Relaxed structures from a DFT study of Bi on Si's site at the triple Shockley stacking fault (5,3) on (0001) in SiC (P63mc); 4H polytype

They can include metastable forms, forms that only their symmetry keeps from distorting, and reference structures, such as a clean host or a free molecule. Many lattices were held, and may come from another functional. Learned potentials proposed many of the starting structures, and made any amorphous part.

A periodic cell with the fault and a point defect at one site (1 Bi, 144 C and 143 Si atoms, charge +1), relaxed in r2SCAN:
288
Lattice="9.2277 -5.3276 0 0 10.6552 0 -1.538 -0.8879 30.1988" pbc="T T T"
Si 4.614 -2.665 0.021
Si 7.69 -2.664 0.023
Si 0.001 0 0.021
Si 3.076 -0.001 0.02
Si 6.152 -0.001 0.02
Si 1.538 2.664 0.02
Si 4.614 2.663 0.021
Si 7.691 2.664 0.02
Si 0 5.328 0.021
Si 3.076 5.328 0.02
Si 6.153 5.328 0.02
Si 1.538 7.991 0.023
C 4.615 -2.664 1.908
C 7.691 -2.664 1.909
C 0.002 0 1.908
C 3.077 0 1.907
C 6.153 0 1.907
C 1.539 2.664 1.907
C 4.615 2.664 1.907
C 7.691 2.664 1.907
C 0.001 5.328 1.908
C 3.077 5.328 1.907
C 6.153 5.328 1.907
C 1.539 7.992 1.909
Si 6.153 -3.552 2.533
Si 1.539 -0.888 2.533
Si 4.615 -0.888 2.532
Si 7.691 -0.888 2.533
Si 0.002 1.776 2.533
Si 3.077 1.776 2.532
Si 6.153 1.776 2.532
Si 1.539 4.44 2.532
Si 4.615 4.44 2.532
Si 7.691 4.44 2.532
Si 0.001 7.104 2.533
Si 3.077 7.104 2.533
C 6.153 -3.552 4.415
C 1.54 -0.888 4.415
C 4.615 -0.888 4.414
C 7.691 -0.887 4.415
C 0.002 1.776 4.415
C 3.077 1.776 4.414
C 6.153 1.776 4.414
C 1.54 4.44 4.414
C 4.615 4.44 4.414
C 7.691 4.44 4.415
C 0.001 7.104 4.415
C 3.078 7.104 4.415
Si 7.691 -4.439 5.044
Si 3.077 -1.776 5.044
Si 6.153 -1.776 5.044
Si 1.54 0.888 5.044
Si 4.615 0.888 5.044
Si 7.691 0.888 5.044
Si 0.001 3.552 5.044
Si 3.077 3.552 5.044
Si 6.153 3.552 5.044
Si 1.539 6.216 5.044
Si 4.615 6.216 5.044
Si 0.002 8.88 5.044
C 7.691 -4.44 6.934
C 3.077 -1.776 6.935
C 6.152 -1.776 6.934
C 1.539 0.888 6.935
C 4.615 0.888 6.934
C 7.69 0.888 6.935
C 0.001 3.552 6.934
C 3.077 3.551 6.934
C 6.153 3.552 6.935
C 1.539 6.215 6.934
C 4.615 6.215 6.935
C 0.001 8.879 6.934
Si 6.153 -3.552 7.554
Si 1.539 -0.888 7.555
Si 4.615 -0.888 7.555
Si 7.69 -0.888 7.555
Si 0.001 1.776 7.555
Si 3.077 1.776 7.555
Si 6.152 1.776 7.555
Si 1.539 4.439 7.555
Si 4.615 4.439 7.555
Si 7.691 4.44 7.555
Si 0.001 7.103 7.555
Si 3.077 7.103 7.555
C 6.153 -3.552 9.441
C 1.539 -0.888 9.442
C 4.615 -0.888 9.442
C 7.69 -0.888 9.442
C 0.001 1.776 9.442
C 3.077 1.776 9.443
C 6.152 1.776 9.442
C 1.539 4.439 9.442
C 4.615 4.439 9.442
C 7.691 4.44 9.442
C 0.001 7.103 9.441
C 3.077 7.103 9.442
Si 4.615 -2.664 10.061
Si 7.691 -2.664 10.062
Si 0.002 0 10.063
Si 3.077 0 10.063
Si 6.152 0 10.063
Si 1.539 2.664 10.063
Si 4.615 2.664 10.064
Si 7.691 2.664 10.062
Si 0.001 5.327 10.061
Si 3.077 5.327 10.063
Si 6.153 5.327 10.062
Si 1.539 7.992 10.062
C 4.616 -2.663 11.951
C 7.692 -2.664 11.951
C 0.002 0.001 11.954
C 3.077 0 11.955
C 6.152 0.001 11.954
C 1.54 2.664 11.954
C 4.615 2.664 11.955
C 7.691 2.663 11.951
C 0.002 5.328 11.951
C 3.077 5.327 11.954
C 6.152 5.328 11.951
C 1.539 7.993 11.951
Si 7.69 -4.441 12.569
Si 3.077 -1.776 12.57
Si 6.155 -1.776 12.569
Si 1.54 0.889 12.574
Si 4.614 0.889 12.574
Si 7.693 0.887 12.569
Si 0.001 3.552 12.57
Si 3.077 3.551 12.574
Si 6.154 3.552 12.571
Si 1.54 6.217 12.569
Si 4.615 6.217 12.569
Si 0 8.879 12.569
C 7.688 -4.442 14.459
C 3.078 -1.776 14.463
C 6.158 -1.777 14.459
C 1.54 0.888 14.47
C 4.615 0.888 14.47
C 7.695 0.886 14.459
C 0.001 3.552 14.463
C 3.077 3.552 14.47
C 6.154 3.552 14.463
C 1.54 6.22 14.459
C 4.615 6.22 14.459
C -0.003 8.878 14.459
Si 6.153 -3.552 15.079
Si 1.533 -0.894 15.074
Si 4.622 -0.894 15.074
Si 7.692 -0.888 15.082
Si -0.007 1.774 15.074
Si 3.077 1.776 15.091
Si 6.162 1.774 15.074
Si 1.537 4.448 15.074
Si 4.617 4.448 15.074
Si 7.69 4.439 15.082
Si 0.001 7.104 15.08
Si 3.077 7.105 15.082
C 6.152 -3.552 16.972
C 1.527 -0.9 16.962
C 4.626 -0.9 16.962
C 7.689 -0.888 16.979
C -0.016 1.772 16.962
C 3.077 1.776 17.016
C 6.169 1.772 16.962
C 7.691 4.44 16.979
C 1.534 4.456 16.962
C 4.619 4.456 16.962
C 0.001 7.103 16.972
C 3.076 7.103 16.979
Si 4.618 -2.674 17.603
Si 7.679 -2.662 17.603
Si 0 0 17.6
Si 3.076 -0.047 17.553
Si 6.152 0 17.6
Si 1.498 2.687 17.553
Si 4.655 2.687 17.553
Si 7.701 2.666 17.604
Si -0.007 5.336 17.603
Si 3.076 5.328 17.6
Si 6.16 5.336 17.604
Si 1.535 7.981 17.603
C 3.075 -0.232 19.43
C 1.337 2.779 19.43
C 4.815 2.779 19.43
C 4.621 -2.699 19.505
C 7.655 -2.654 19.505
C 0.009 0.005 19.505
C 6.142 0.005 19.505
C 7.723 2.674 19.506
C 3.076 5.316 19.505
C -0.027 5.351 19.505
C 6.178 5.351 19.506
C 1.53 7.956 19.505
Si 6.151 -3.552 20.142
Si 1.503 -0.95 20.14
Si 4.648 -0.95 20.14
Si 7.682 -0.885 20.138
Si -0.071 1.776 20.14
Si 6.222 1.776 20.14
Si 7.697 4.443 20.138
Si 1.501 4.5 20.14
Si 4.65 4.5 20.14
Si 0 7.103 20.142
Si 3.075 7.095 20.138
Bi 3.076 1.776 20.157
C 6.151 -3.553 22.03
C 1.537 -0.888 22.028
C 4.613 -0.888 22.028
C 7.689 -0.889 22.026
C 0 1.774 22.028
C 6.15 1.774 22.028
C 1.538 4.438 22.028
C 4.612 4.438 22.028
C 7.689 4.439 22.026
C -0.001 7.102 22.03
C 3.075 7.102 22.026
C 3.075 1.775 22.295
Si 7.684 -4.444 22.668
Si 3.075 -1.78 22.666
Si 6.156 -1.78 22.668
Si 1.497 0.864 22.729
Si 4.653 0.864 22.729
Si 7.694 0.884 22.668
Si -0.004 3.552 22.666
Si 3.075 3.597 22.729
Si 6.154 3.552 22.666
Si 1.537 6.221 22.667
Si 4.613 6.221 22.668
Si -0.006 8.875 22.668
C 7.687 -4.443 24.549
C 3.075 -1.776 24.547
C 6.153 -1.777 24.549
C 7.69 0.885 24.549
C 0 3.55 24.547
C 6.15 3.55 24.547
C 1.538 6.217 24.549
C 4.612 6.217 24.549
C -0.003 8.878 24.549
C 1.521 0.878 24.588
C 4.629 0.878 24.588
C 3.075 3.569 24.588
Si 4.615 -2.663 25.187
Si 7.689 -2.667 25.187
Si -0.014 -0.008 25.206
Si 3.075 -0.007 25.202
Si 6.164 -0.008 25.206
Si 1.532 2.666 25.202
Si 4.618 2.666 25.202
Si 7.688 2.661 25.187
Si 0.001 5.328 25.187
Si 3.075 5.342 25.206
Si 6.149 5.328 25.187
Si 1.535 7.992 25.187
C 4.614 -2.663 27.074
C 7.69 -2.666 27.074
C -0.006 -0.004 27.085
C 3.075 -0.002 27.082
C 6.157 -0.004 27.085
C 1.537 2.664 27.082
C 4.615 2.664 27.082
C 7.689 2.662 27.074
C 0.001 5.327 27.073
C 3.075 5.334 27.085
C 6.15 5.327 27.074
C 1.537 7.992 27.074
Si 7.686 -4.441 27.708
Si 3.076 -1.778 27.706
Si 6.153 -1.779 27.708
Si 1.535 0.886 27.709
Si 4.616 0.886 27.709
Si 7.692 0.887 27.708
Si -0.001 3.552 27.707
Si 3.076 3.554 27.709
Si 6.153 3.552 27.706
Si 1.536 6.218 27.708
Si 4.615 6.218 27.708
Si -0.002 8.876 27.708
C 7.689 -4.439 29.586
C 3.076 -1.777 29.585
C 6.152 -1.778 29.586
C 1.538 0.887 29.586
C 4.615 0.887 29.586
C 7.691 0.888 29.586
C -0.001 3.552 29.585
C 3.076 3.552 29.586
C 6.153 3.552 29.585
C 1.537 6.216 29.586
C 4.615 6.216 29.586
C 0 8.877 29.586

A periodic cell with the fault and a point defect at one site (1 Bi, 144 C and 143 Si atoms, charge +1), relaxed in r2SCAN:
288
Lattice="9.2277 -5.3276 0 0 10.6552 0 -1.538 -0.8879 30.1988" pbc="T T T"
C 3.077 -0.232 1.816
C 1.337 2.78 1.816
C 4.816 2.78 1.816
C 4.622 -2.698 1.891
C 7.657 -2.653 1.891
C 0.01 0.006 1.892
C 6.143 0.006 1.891
C 7.724 2.675 1.891
C 3.077 5.317 1.891
C -0.026 5.351 1.891
C 6.179 5.352 1.891
C 1.531 7.957 1.891
Si 6.152 -3.552 2.527
Si 1.504 -0.95 2.526
Si 4.649 -0.95 2.526
Si 7.683 -0.884 2.525
Si -0.07 1.777 2.526
Bi 3.077 1.776 2.54
Si 6.224 1.777 2.526
Si 7.698 4.444 2.525
Si 1.502 4.501 2.526
Si 4.651 4.501 2.526
Si 0.001 7.104 2.527
Si 3.076 7.096 2.525
C 6.152 -3.551 4.414
C 1.539 -0.887 4.414
C 4.614 -0.886 4.414
C 7.69 -0.887 4.413
C 0.002 1.776 4.414
C 6.151 1.776 4.414
C 1.539 4.439 4.414
C 4.614 4.439 4.414
C 7.691 4.44 4.413
C 0.001 7.104 4.414
C 3.077 7.103 4.413
C 3.076 1.776 4.675
Si 7.685 -4.441 5.057
Si 3.076 -1.779 5.058
Si 6.156 -1.779 5.057
Si 1.499 0.865 5.118
Si 4.654 0.865 5.118
Si 7.695 0.887 5.057
Si -0.003 3.554 5.058
Si 3.076 3.597 5.118
Si 6.155 3.554 5.058
Si 1.537 6.221 5.057
Si 4.616 6.221 5.057
Si -0.003 8.876 5.057
C 7.688 -4.44 6.945
C 3.075 -1.774 6.947
C 6.152 -1.778 6.945
C 7.691 0.887 6.945
C 0.001 3.55 6.947
C 6.15 3.55 6.947
C 1.537 6.217 6.945
C 4.614 6.217 6.945
C -0.002 8.878 6.945
C 1.522 0.878 6.983
C 4.629 0.878 6.983
C 3.075 3.569 6.983
Si 6.151 -3.552 7.578
Si 1.534 -0.898 7.592
Si 4.617 -0.898 7.592
Si 7.689 -0.888 7.578
Si -0.011 1.777 7.592
Si 3.075 1.775 7.591
Si 6.161 1.777 7.593
Si 1.531 4.447 7.592
Si 4.62 4.447 7.592
Si 7.689 4.439 7.578
Si -0.001 7.103 7.578
Si 3.075 7.103 7.578
C 6.151 -3.552 9.458
C 1.537 -0.893 9.467
C 4.613 -0.893 9.467
C 7.688 -0.888 9.458
C -0.005 1.777 9.467
C 3.075 1.775 9.466
C 6.155 1.778 9.467
C 1.533 4.441 9.467
C 4.617 4.441 9.467
C 7.69 4.44 9.458
C -0.001 7.103 9.458
C 3.075 7.102 9.458
Si 4.613 -2.668 10.094
Si 7.686 -2.663 10.094
Si -0.001 -0.001 10.094
Si 3.075 -0.003 10.095
Si 6.151 -0.001 10.094
Si 1.535 2.664 10.095
Si 4.615 2.664 10.095
Si 7.692 2.665 10.094
Si -0.004 5.329 10.094
Si 3.075 5.328 10.093
Si 6.154 5.329 10.094
Si 1.537 7.988 10.094
C 4.613 -2.666 11.974
C 7.688 -2.663 11.973
C 0 0 11.973
C 3.076 -0.001 11.974
C 6.151 0 11.973
C 1.537 2.664 11.974
C 4.614 2.664 11.974
C 7.691 2.664 11.974
C -0.002 5.328 11.974
C 3.075 5.327 11.973
C 6.153 5.328 11.974
C 1.538 7.989 11.974
Si 7.69 -4.439 12.602
Si 3.076 -1.777 12.602
Si 6.151 -1.776 12.602
Si 1.538 0.888 12.602
Si 4.614 0.888 12.602
Si 7.689 0.888 12.602
Si -0.001 3.552 12.602
Si 3.076 3.552 12.602
Si 6.152 3.552 12.602
Si 1.537 6.215 12.602
Si 4.614 6.215 12.602
Si 0.001 8.879 12.602
C 7.69 -4.44 14.484
C 3.076 -1.776 14.484
C 6.151 -1.776 14.484
C 1.538 0.888 14.484
C 4.614 0.888 14.484
C 7.689 0.888 14.484
C 0 3.552 14.484
C 3.076 3.552 14.484
C 6.152 3.552 14.484
C 1.538 6.215 14.484
C 4.614 6.215 14.484
C 0 8.879 14.484
Si 6.152 -3.552 15.11
Si 1.538 -0.888 15.11
Si 4.614 -0.888 15.11
Si 7.69 -0.888 15.11
Si 0 1.776 15.11
Si 3.076 1.776 15.11
Si 6.152 1.776 15.11
Si 1.538 4.439 15.11
Si 4.614 4.439 15.11
Si 7.69 4.44 15.11
Si 0 7.103 15.11
Si 3.076 7.103 15.11
C 6.152 -3.552 16.993
C 1.538 -0.888 16.993
C 4.614 -0.888 16.993
C 7.69 -0.888 16.993
C 0 1.776 16.993
C 3.076 1.776 16.993
C 6.152 1.776 16.993
C 1.538 4.439 16.993
C 4.614 4.439 16.993
C 7.69 4.44 16.993
C 0 7.103 16.993
C 3.076 7.104 16.993
Si 4.614 -2.664 17.622
Si 7.69 -2.664 17.622
Si 0 0 17.622
Si 3.076 0 17.622
Si 6.152 0 17.622
Si 1.538 2.664 17.622
Si 4.614 2.664 17.622
Si 7.69 2.664 17.622
Si 0 5.328 17.622
Si 3.076 5.328 17.622
Si 6.152 5.327 17.622
Si 1.538 7.992 17.622
C 4.614 -2.664 19.513
C 7.69 -2.664 19.513
C 0 0 19.513
C 3.076 0 19.513
C 6.152 -0.001 19.512
C 1.538 2.664 19.513
C 4.614 2.663 19.513
C 7.689 2.664 19.513
C 0 5.328 19.513
C 3.076 5.328 19.512
C 6.152 5.327 19.513
C 1.538 7.992 19.513
Si 6.152 -3.552 20.132
Si 1.538 -0.888 20.134
Si 4.614 -0.888 20.133
Si 7.69 -0.888 20.133
Si 0 1.775 20.134
Si 3.076 1.775 20.134
Si 6.151 1.775 20.133
Si 1.538 4.439 20.133
Si 4.613 4.439 20.133
Si 7.69 4.439 20.133
Si 0 7.104 20.133
Si 3.076 7.104 20.133
C 6.152 -3.553 22.019
C 1.537 -0.889 22.021
C 4.613 -0.889 22.02
C 7.69 -0.889 22.019
C -0.001 1.775 22.021
C 3.075 1.775 22.021
C 6.151 1.775 22.019
C 1.537 4.439 22.02
C 4.612 4.439 22.02
C 7.689 4.439 22.02
C -0.001 7.103 22.019
C 3.075 7.103 22.019
Si 7.689 -4.441 22.641
Si 3.075 -1.776 22.641
Si 6.152 -1.777 22.639
Si 1.537 0.887 22.642
Si 4.613 0.887 22.641
Si 7.689 0.887 22.639
Si 0 3.551 22.641
Si 3.075 3.551 22.641
Si 6.151 3.551 22.639
Si 1.537 6.215 22.639
Si 4.613 6.215 22.639
Si -0.001 8.879 22.641
C 7.689 -4.441 24.532
C 3.076 -1.776 24.532
C 6.152 -1.777 24.527
C 1.538 0.887 24.532
C 4.613 0.887 24.532
C 7.689 0.887 24.527
C 0 3.551 24.532
C 3.075 3.551 24.532
C 6.151 3.551 24.527
C 1.538 6.216 24.527
C 4.613 6.215 24.527
C -0.001 8.879 24.532
Si 4.616 -2.665 25.151
Si 7.689 -2.664 25.153
Si 0 0 25.156
Si 3.075 0 25.156
Si 6.153 -0.002 25.151
Si 1.538 2.662 25.156
Si 4.614 2.664 25.153
Si 7.687 2.662 25.15
Si 0 5.329 25.151
Si 3.075 5.329 25.151
Si 6.15 5.325 25.15
Si 1.538 7.99 25.153
C 4.619 -2.666 27.045
C 7.69 -2.664 27.05
C 6.156 -0.003 27.045
C 4.614 2.664 27.05
C 7.685 2.662 27.045
C 0.001 5.333 27.045
C 3.076 5.333 27.045
C 6.148 5.324 27.045
C 1.538 7.991 27.05
C 0 0 27.057
C 3.076 0 27.057
C 1.538 2.664 27.057
Si 7.681 -4.442 27.658
Si 3.083 -1.782 27.658
Si 6.153 -1.777 27.667
Si 1.538 0.888 27.676
Si 4.623 0.885 27.658
Si 7.69 0.888 27.664
Si -0.002 3.56 27.658
Si 3.078 3.56 27.658
Si 6.151 3.551 27.667
Si 1.539 6.217 27.667
Si 4.614 6.215 27.664
Si -0.006 8.873 27.658
C 7.674 -4.443 29.546
C 3.089 -1.788 29.546
C 4.631 0.884 29.546
C -0.004 3.568 29.546
C 3.081 3.568 29.546
C -0.011 8.868 29.546
C 6.152 -1.775 29.563
C 1.539 0.888 29.6
C 7.691 0.888 29.556
C 6.154 3.553 29.563
C 1.539 6.215 29.563
C 4.615 6.216 29.556
Si 1.539 -0.935 30.137
Si -0.04 1.8 30.138
Si 3.118 1.8 30.137
Si 6.142 -3.549 30.188
Si -1.537 -0.888 30.185
Si 4.615 -0.888 30.185
Si 7.683 -0.88 30.188
Si 6.163 1.778 30.188
Si 1.539 4.44 30.185
Si 4.622 4.448 30.188
Si -0.003 7.094 30.188
Si 3.08 7.094 30.188

A periodic cell with the fault and a point defect at one site (1 Bi, 144 C and 143 Si atoms, charge +1), relaxed in r2SCAN:
288
Lattice="9.2277 -5.3276 0 0 10.6552 0 -1.538 -0.8879 30.1988" pbc="T T T"
Si 4.626 -2.669 0.009
Si 7.662 -2.598 0.007
Bi 0.001 0.001 0.012
Si 3.148 -0.007 0.007
Si 6.153 0.001 0.007
Si 7.649 2.607 0.007
Si 1.568 2.73 0.007
Si 4.605 2.659 0.01
Si 0.001 5.34 0.009
Si 3.077 5.329 0.007
Si 6.082 5.321 0.007
Si 1.581 7.935 0.007
C 4.619 -2.665 1.902
C 7.696 -2.661 1.901
C 3.077 -0.003 1.901
C 6.154 0.001 1.902
C 1.535 2.666 1.901
C 4.612 2.663 1.902
C 7.688 2.668 1.901
C 0.002 5.333 1.902
C 3.078 5.329 1.902
C 6.155 5.324 1.902
C 1.543 7.996 1.902
C 0.002 0.001 2.157
Si 6.155 -3.551 2.537
Si 4.622 -0.891 2.539
Si 7.693 -0.879 2.539
Si 3.076 1.776 2.537
Si 6.146 1.774 2.539
Si 1.539 4.448 2.539
Si 4.609 4.436 2.539
Si 0.002 7.106 2.537
Si 3.085 7.102 2.539
Si 1.579 -0.909 2.6
Si 0.002 1.822 2.601
Si 7.652 4.418 2.6
C 6.156 -3.552 4.418
C 4.617 -0.889 4.42
C 7.693 -0.884 4.42
C 3.075 1.776 4.418
C 6.151 1.777 4.42
C 1.539 4.444 4.42
C 4.614 4.439 4.42
C 0.002 7.107 4.418
C 3.081 7.105 4.42
C 1.554 -0.895 4.459
C 0.002 1.794 4.459
C 7.676 4.432 4.459
Si 7.687 -4.436 5.075
Si 3.09 -1.782 5.077
Si 6.156 -1.774 5.059
Si 1.544 0.892 5.075
Si 4.614 0.887 5.059
Si 7.689 0.891 5.059
Si 6.14 3.546 5.077
Si 0.002 3.568 5.078
Si 3.075 3.553 5.059
Si 1.541 6.219 5.059
Si 4.616 6.214 5.059
Si 0.001 8.875 5.075
C 6.154 -1.776 6.945
C 4.613 0.887 6.946
C 7.689 0.89 6.946
C 3.075 3.552 6.946
C 1.539 6.218 6.945
C 4.615 6.215 6.945
C 7.689 -4.439 6.954
C 3.082 -1.779 6.956
C 1.539 0.889 6.954
C 6.147 3.549 6.956
C 0 3.559 6.957
C 0 8.879 6.954
Si 6.151 -3.551 7.579
Si 1.54 -0.889 7.582
Si 4.617 -0.888 7.58
Si 7.689 -0.885 7.58
Si 0 1.779 7.581
Si 3.077 1.777 7.579
Si 6.15 1.774 7.58
Si 1.539 4.443 7.58
Si 4.611 4.44 7.58
Si 7.688 4.439 7.581
Si 0 7.103 7.579
Si 3.078 7.102 7.58
C 6.15 -3.551 9.458
C 1.538 -0.888 9.46
C 4.615 -0.887 9.459
C 7.688 -0.887 9.459
C 0 1.777 9.46
C 3.077 1.777 9.458
C 6.151 1.775 9.459
C 1.539 4.441 9.459
C 4.612 4.44 9.459
C 7.689 4.439 9.46
C 0 7.102 9.458
C 3.076 7.102 9.459
Si 4.613 -2.663 10.088
Si 7.689 -2.663 10.088
Si 0 0 10.087
Si 3.077 0 10.087
Si 6.151 0 10.089
Si 1.538 2.664 10.087
Si 4.614 2.664 10.088
Si 7.689 2.663 10.088
Si 0 5.327 10.088
Si 3.076 5.328 10.089
Si 6.151 5.328 10.088
Si 1.538 7.991 10.088
C 4.613 -2.663 11.97
C 7.689 -2.663 11.969
C 0 0 11.969
C 3.076 0.001 11.969
C 6.152 0 11.97
C 1.539 2.664 11.969
C 4.614 2.664 11.97
C 7.69 2.664 11.969
C 0 5.327 11.97
C 3.076 5.328 11.97
C 6.151 5.328 11.969
C 1.538 7.991 11.969
Si 7.69 -4.439 12.596
Si 3.076 -1.775 12.596
Si 6.151 -1.776 12.597
Si 1.538 0.888 12.595
Si 4.614 0.888 12.596
Si 7.69 0.888 12.597
Si 0 3.552 12.596
Si 3.076 3.552 12.596
Si 6.152 3.552 12.596
Si 1.538 6.215 12.597
Si 4.614 6.216 12.596
Si 0 8.88 12.596
C 7.69 -4.439 14.48
C 3.076 -1.775 14.48
C 6.152 -1.776 14.48
C 1.538 0.888 14.48
C 4.614 0.888 14.48
C 7.69 0.888 14.48
C 0 3.552 14.48
C 3.076 3.552 14.48
C 6.152 3.552 14.48
C 1.538 6.216 14.48
C 4.614 6.216 14.48
C 0 8.88 14.48
Si 6.152 -3.552 15.104
Si 1.538 -0.887 15.104
Si 4.614 -0.888 15.104
Si 7.69 -0.888 15.104
Si 0 1.776 15.104
Si 3.076 1.776 15.104
Si 6.152 1.776 15.104
Si 1.538 4.44 15.104
Si 4.614 4.44 15.104
Si 7.69 4.44 15.104
Si 0 7.104 15.104
Si 3.076 7.104 15.104
C 6.152 -3.551 16.989
C 1.538 -0.888 16.989
C 4.614 -0.887 16.989
C 7.69 -0.888 16.989
C 0 1.776 16.989
C 3.076 1.776 16.989
C 6.152 1.777 16.99
C 1.538 4.44 16.989
C 4.615 4.44 16.99
C 7.69 4.44 16.99
C 0 7.104 16.989
C 3.076 7.104 16.989
Si 4.614 -2.664 17.616
Si 7.69 -2.663 17.617
Si 0 0 17.617
Si 3.076 0.001 17.616
Si 6.152 0.001 17.616
Si 1.538 2.664 17.616
Si 4.614 2.664 17.616
Si 7.69 2.664 17.617
Si 0 5.328 17.616
Si 3.077 5.328 17.616
Si 6.152 5.328 17.617
Si 1.538 7.992 17.616
C 4.614 -2.664 19.508
C 7.69 -2.663 19.509
C 0 0 19.51
C 3.076 0 19.508
C 6.152 0.001 19.508
C 1.538 2.664 19.508
C 4.614 2.664 19.509
C 7.69 2.664 19.51
C 0 5.328 19.508
C 3.076 5.328 19.508
C 6.152 5.328 19.51
C 1.538 7.992 19.509
Si 6.152 -3.551 20.128
Si 1.538 -0.888 20.127
Si 4.614 -0.888 20.125
Si 7.69 -0.887 20.127
Si 0 1.776 20.127
Si 3.075 1.776 20.127
Si 6.152 1.776 20.128
Si 1.538 4.44 20.125
Si 4.614 4.44 20.128
Si 7.69 4.44 20.128
Si 0 7.104 20.128
Si 3.076 7.103 20.127
C 6.151 -3.551 22.018
C 1.538 -0.888 22.017
C 4.613 -0.888 22.012
C 7.689 -0.887 22.016
C -0.001 1.776 22.017
C 3.074 1.775 22.016
C 6.151 1.776 22.018
C 1.538 4.44 22.012
C 4.613 4.439 22.018
C 7.689 4.44 22.019
C 0 7.103 22.018
C 3.076 7.103 22.016
Si 7.689 -4.439 22.636
Si 3.078 -1.776 22.633
Si 6.15 -1.774 22.633
Si 1.537 0.888 22.636
Si 4.612 0.885 22.633
Si 7.689 0.888 22.636
Si 0.001 3.554 22.633
Si 3.073 3.552 22.633
Si 6.151 3.551 22.636
Si 1.539 6.213 22.633
Si 4.614 6.215 22.636
Si 0 8.879 22.636
C 7.69 -4.436 24.531
C 3.081 -1.776 24.522
C 6.149 -1.771 24.522
C 1.537 0.888 24.529
C 4.611 0.884 24.522
C 7.69 0.889 24.529
C 6.148 3.55 24.531
C 0.003 3.557 24.522
C 3.07 3.552 24.522
C 1.541 6.211 24.522
C 4.614 6.215 24.529
C 0.003 8.878 24.531
Si 7.69 -2.648 25.137
Si 0.001 0.001 25.148
Si 4.601 2.657 25.137
Si 7.69 2.662 25.148
Si 6.15 5.329 25.148
Si 1.551 7.984 25.137
Si 4.618 -2.663 25.151
Si 3.074 -0.003 25.151
Si 6.15 0.003 25.151
Si 1.534 2.664 25.151
Si 0.002 5.331 25.151
Si 3.078 5.325 25.151
C 7.69 -2.632 27.025
C 4.587 2.649 27.025
C 1.566 7.977 27.025
C 4.624 -2.665 27.052
C -0.001 -0.001 27.055
C 3.071 -0.007 27.052
C 6.149 0.009 27.052
C 1.529 2.663 27.052
C 7.69 2.666 27.055
C 0.004 5.337 27.052
C 3.082 5.321 27.052
C 6.154 5.327 27.055
Si 7.69 -4.397 27.613
Si 6.115 3.531 27.613
Si 0.037 8.858 27.613
Si 3.088 -1.781 27.67
Si 6.152 -1.762 27.67
Si 1.538 0.888 27.675
Si 4.603 0.881 27.67
Si 7.69 0.89 27.675
Si 3.065 3.546 27.67
Si 0.001 3.565 27.67
Si 1.549 6.209 27.67
Si 4.615 6.215 27.675
C 7.691 -4.203 29.482
C 5.949 3.435 29.482
C 0.205 8.763 29.482
C 3.113 -1.79 29.565
C 6.148 -1.737 29.565
C 1.528 0.882 29.573
C 4.584 0.866 29.565
C 7.691 0.901 29.573
C 3.042 3.538 29.565
C 0.006 3.59 29.565
C 1.569 6.194 29.565
C 4.626 6.21 29.573
